Relaxed structures from a DFT study of the etch step *AlCl + *Cl → AlCl2(g) (the Al is an adatom, and takes Cl from the terrace) on NiAl(110) with 1.1 Cl per nm² on its terrace

They can include metastable forms and reference structures, such as a clean host or a free molecule. Learned potentials proposed many of the starting structures, and made any amorphous part.

A slab (Al33Cl2Ni32), relaxed in r2SCAN+rVV10 with the first 32 atoms held:
67
Lattice="11.4299 0 0 -5.7149 8.0822 0 0 0 22.5" pbc="T T F"
Al 1.429 0 6
Al 4.286 0 6
Al 7.144 0 6
Al 10.001 0 6
Ni 0 2.021 6
Ni 2.857 2.021 6
Ni 5.715 2.021 6
Ni 8.572 2.021 6
Al -1.429 4.041 6
Al 1.429 4.041 6
Al 4.286 4.041 6
Al 7.144 4.041 6
Ni -2.857 6.062 6
Ni 0 6.062 6
Ni 2.857 6.062 6
Ni 5.715 6.062 6
Ni 0 0 8.021
Ni 2.857 0 8.021
Ni 5.715 0 8.021
Ni 8.572 0 8.021
Al -1.429 2.021 8.021
Al 1.429 2.021 8.021
Al 4.286 2.021 8.021
Al 7.144 2.021 8.021
Ni -2.857 4.041 8.021
Ni 0 4.041 8.021
Ni 2.858 4.041 8.021
Ni 5.715 4.041 8.021
Al -4.286 6.062 8.021
Al -1.429 6.062 8.021
Al 1.429 6.062 8.021
Al 4.286 6.062 8.021
Al 10.001 0.002 10.026
Ni 0.009 2.018 10.017
Ni 2.854 2.003 10.027
Ni 5.72 2.003 10.028
Ni 8.562 2.019 10.017
Al -1.429 4.016 10.038
Al 1.441 4.029 10.03
Al 4.286 4.031 10.025
Al 7.131 4.029 10.03
Ni 2.866 6.041 10.007
Ni 5.706 6.041 10.006
Al -4.284 8.067 10.043
Al -1.428 8.055 10.033
Al 1.426 8.067 10.043
Ni -2.853 6.045 10.059
Ni -0.004 6.045 10.058
Ni -0.005 0.011 11.936
Ni 8.576 0.011 11.936
Ni 0.029 4.009 11.938
Ni 8.544 4.009 11.938
Al 4.286 1.997 12.006
Ni 2.881 4.02 12.019
Ni 5.692 4.02 12.018
Ni -2.887 8.064 11.969
Ni 0.03 8.064 11.971
Al -1.429 2.019 12.142
Al 1.431 2.006 12.145
Al 7.142 2.006 12.145
Al -1.429 5.919 12.136
Al 1.483 6.031 12.107
Al 7.089 6.031 12.107
Al 4.286 6.128 12.078
Al 4.287 4.034 13.879
Cl -1.43 7.453 13.867
Cl 4.286 3.992 15.963

A slab (Al33Cl2Ni32), relaxed in r2SCAN+rVV10 with the first 32 atoms held:
67
Lattice="11.4299 0 0 -5.7149 8.0822 0 0 0 22.5" pbc="T T F"
Al 1.429 0 6
Al 4.286 0 6
Al 7.144 0 6
Al 10.001 0 6
Ni 0 2.021 6
Ni 2.857 2.021 6
Ni 5.715 2.021 6
Ni 8.572 2.021 6
Al -1.429 4.041 6
Al 1.429 4.041 6
Al 4.286 4.041 6
Al 7.144 4.041 6
Ni -2.857 6.062 6
Ni 0 6.062 6
Ni 2.857 6.062 6
Ni 5.715 6.062 6
Ni 0 0 8.021
Ni 2.857 0 8.021
Ni 5.715 0 8.021
Ni 8.572 0 8.021
Al -1.429 2.021 8.021
Al 1.429 2.021 8.021
Al 4.286 2.021 8.021
Al 7.144 2.021 8.021
Ni -2.857 4.041 8.021
Ni 0 4.041 8.021
Ni 2.858 4.041 8.021
Ni 5.715 4.041 8.021
Al -4.286 6.062 8.021
Al -1.429 6.062 8.021
Al 1.429 6.062 8.021
Al 4.286 6.062 8.021
Al 9.995 0.002 10.018
Ni 2.874 2.034 10.013
Ni 5.719 2.023 10.027
Ni 8.554 2.027 10.022
Al 4.298 4.038 10.018
Al 7.132 4.039 10.02
Ni 2.862 6.041 10.014
Ni 5.718 6.045 10.012
Ni -2.868 6.053 10.01
Al -4.278 8.081 10.009
Al -1.424 8.067 10.027
Al 1.424 8.07 10.021
Ni 0.003 2.019 10.085
Al -1.422 4.031 10.06
Al 1.42 4.032 10.061
Ni 0.004 6.036 10.054
Ni 0.028 0.012 11.885
Ni 8.548 0.022 11.927
Ni 8.51 4.042 11.915
Ni -2.883 8.06 11.926
Ni 0.023 8.05 11.936
Ni 2.921 4.044 11.976
Ni 5.702 4.039 12.003
Ni 0 4.087 12.019
Al 4.289 1.931 12.087
Al 9.962 1.993 12.143
Al -1.461 6.077 12.115
Al 1.473 6.066 12.145
Al 7.123 6.064 12.148
Al 4.293 6.151 12.076
Al 1.481 2.013 12.151
Al 7.12 2.016 12.163
Al 4.285 4.053 13.86
Cl -0.147 2.788 13.991
Cl 4.271 4.04 15.944

A slab (Al33Cl2Ni32), relaxed in r2SCAN+rVV10 with the first 32 atoms held:
67
Lattice="11.4299 0 0 -5.7149 8.0822 0 0 0 22.5" pbc="T T F"
Al 1.429 0 6
Al 4.286 0 6
Al 7.144 0 6
Al 10.001 0 6
Ni 0 2.021 6
Ni 2.857 2.021 6
Ni 5.715 2.021 6
Ni 8.572 2.021 6
Al -1.429 4.041 6
Al 1.429 4.041 6
Al 4.286 4.041 6
Al 7.144 4.041 6
Ni -2.857 6.062 6
Ni 0 6.062 6
Ni 2.857 6.062 6
Ni 5.715 6.062 6
Ni 0 0 8.021
Ni 2.857 0 8.021
Ni 5.715 0 8.021
Ni 8.572 0 8.021
Al -1.429 2.021 8.021
Al 1.429 2.021 8.021
Al 4.286 2.021 8.021
Al 7.144 2.021 8.021
Ni -2.857 4.041 8.021
Ni 0 4.041 8.021
Ni 2.858 4.041 8.021
Ni 5.715 4.041 8.021
Al -4.286 6.062 8.021
Al -1.429 6.062 8.021
Al 1.429 6.062 8.021
Al 4.286 6.062 8.021
Ni 0.001 2.004 10.034
Ni 2.853 2.025 10.023
Ni 5.717 2.018 10.02
Ni 8.574 2.001 10.032
Al -1.427 4.034 10.033
Al 1.419 4.031 10.02
Al 4.287 4.017 10.034
Al 7.152 4.031 10.024
Ni -2.843 6.048 10.008
Ni -0.009 6.043 10.01
Al -4.29 8.062 10.049
Al -1.428 8.08 10.021
Al 1.434 8.078 10.047
Al 4.283 8.064 10.026
Ni 2.868 6.043 10.062
Ni 5.699 6.049 10.058
Ni 5.676 0.011 11.936
Ni 5.745 4.01 11.935
Ni 8.564 4.031 11.946
Ni -2.816 8.041 11.936
Ni 8.584 0.038 11.979
Ni 0.027 4.031 12.012
Ni 2.817 4.009 11.995
Al 1.39 6.122 12.045
Ni 5.695 8.069 11.97
Al 1.442 1.922 12.084
Al 7.132 2.012 12.141
Al -1.416 2.092 12.07
Al 4.277 5.916 12.14
Al -4.248 6.03 12.1
Al -1.417 6.04 12.147
Al 4.274 2.014 12.151
Al 1.444 4.042 13.869
Cl 4.287 7.463 13.861
Cl 1.463 4.091 15.953

A slab (Al33Cl2Ni32), relaxed in r2SCAN+rVV10 with the first 32 atoms held:
67
Lattice="11.4299 0 0 -5.7149 8.0822 0 0 0 22.5" pbc="T T F"
Al 1.429 0 6
Al 4.286 0 6
Al 7.144 0 6
Al 10.001 0 6
Ni 0 2.021 6
Ni 2.857 2.021 6
Ni 5.715 2.021 6
Ni 8.572 2.021 6
Al -1.429 4.041 6
Al 1.429 4.041 6
Al 4.286 4.041 6
Al 7.144 4.041 6
Ni -2.857 6.062 6
Ni 0 6.062 6
Ni 2.857 6.062 6
Ni 5.715 6.062 6
Ni 0 0 8.021
Ni 2.857 0 8.021
Ni 5.715 0 8.021
Ni 8.572 0 8.021
Al -1.429 2.021 8.021
Al 1.429 2.021 8.021
Al 4.286 2.021 8.021
Al 7.144 2.021 8.021
Ni -2.857 4.041 8.021
Ni 0 4.041 8.021
Ni 2.858 4.041 8.021
Ni 5.715 4.041 8.021
Al -4.286 6.062 8.021
Al -1.429 6.062 8.021
Al 1.429 6.062 8.021
Al 4.286 6.062 8.021
Al 10.001 0.012 10.04
Ni 0.009 2.027 10.011
Ni 2.858 2.028 10.017
Ni 5.714 2.028 10.016
Ni 8.563 2.027 10.011
Al -1.429 4.039 10.045
Al 1.433 4.041 10.05
Al 4.286 4.037 10.009
Al 7.14 4.041 10.049
Ni -2.865 6.053 10.012
Ni 0.007 6.053 10.012
Ni 2.874 6.051 10.044
Ni 5.699 6.051 10.045
Al -4.283 8.079 10.013
Al -1.429 8.066 10.03
Al 1.426 8.079 10.013
Ni 0.043 0.023 11.915
Ni 8.529 0.023 11.915
Ni -2.883 8.054 11.923
Ni 0.025 8.054 11.922
Ni 0 4.033 11.95
Ni 2.932 4.026 11.981
Ni 5.641 4.026 11.98
Ni 8.572 4.033 11.95
Al 4.286 1.933 12.08
Al 1.447 2.032 12.147
Al 7.125 2.032 12.146
Al 10.001 2.014 12.129
Al 1.433 6.038 12.13
Al 7.139 6.037 12.13
Al -1.429 6.053 12.132
Al 4.285 6.162 12.201
Al 4.291 4.037 13.999
Cl 4.289 6.105 14.777
Cl 4.299 2.683 15.611

A slab (Al33Cl2Ni32), relaxed in r2SCAN+rVV10 with the first 32 atoms held:
67
Lattice="11.4299 0 0 -5.7149 8.0822 0 0 0 22.5" pbc="T T F"
Al 1.429 0 6
Al 4.286 0 6
Al 7.144 0 6
Al 10.001 0 6
Ni 0 2.021 6
Ni 2.857 2.021 6
Ni 5.715 2.021 6
Ni 8.572 2.021 6
Al -1.429 4.041 6
Al 1.429 4.041 6
Al 4.286 4.041 6
Al 7.144 4.041 6
Ni -2.857 6.062 6
Ni 0 6.062 6
Ni 2.857 6.062 6
Ni 5.715 6.062 6
Ni 0 0 8.021
Ni 2.857 0 8.021
Ni 5.715 0 8.021
Ni 8.572 0 8.021
Al -1.429 2.021 8.021
Al 1.429 2.021 8.021
Al 4.286 2.021 8.021
Al 7.144 2.021 8.021
Ni -2.857 4.041 8.021
Ni 0 4.041 8.021
Ni 2.858 4.041 8.021
Ni 5.715 4.041 8.021
Al -4.286 6.062 8.021
Al -1.429 6.062 8.021
Al 1.429 6.062 8.021
Al 4.286 6.062 8.021
Al 10.001 0.012 10.039
Ni 0.009 2.027 10.012
Ni 2.858 2.027 10.017
Ni 5.714 2.027 10.016
Ni 8.563 2.028 10.012
Al -1.429 4.039 10.045
Al 1.433 4.041 10.048
Al 4.286 4.037 10.009
Al 7.138 4.041 10.049
Ni -2.865 6.053 10.013
Ni 0.008 6.053 10.013
Ni 2.876 6.05 10.045
Ni 5.696 6.05 10.044
Al -4.285 8.077 10.015
Al -1.429 8.065 10.032
Al 1.428 8.078 10.015
Ni 0.039 0.023 11.918
Ni 8.534 0.023 11.918
Ni 8.571 4.034 11.95
Ni -2.883 8.054 11.925
Ni 0.026 8.054 11.924
Ni 0.002 4.033 11.95
Ni 2.932 4.026 11.979
Ni 5.64 4.027 11.981
Al 4.286 1.931 12.08
Al 1.447 2.031 12.146
Al 7.125 2.031 12.146
Al 10.001 2.017 12.129
Al 1.436 6.039 12.131
Al 7.136 6.038 12.13
Al -1.429 6.053 12.131
Al 4.286 6.161 12.208
Al 4.282 4.024 13.994
Cl 4.281 6.07 14.806
Cl 4.289 2.618 15.563
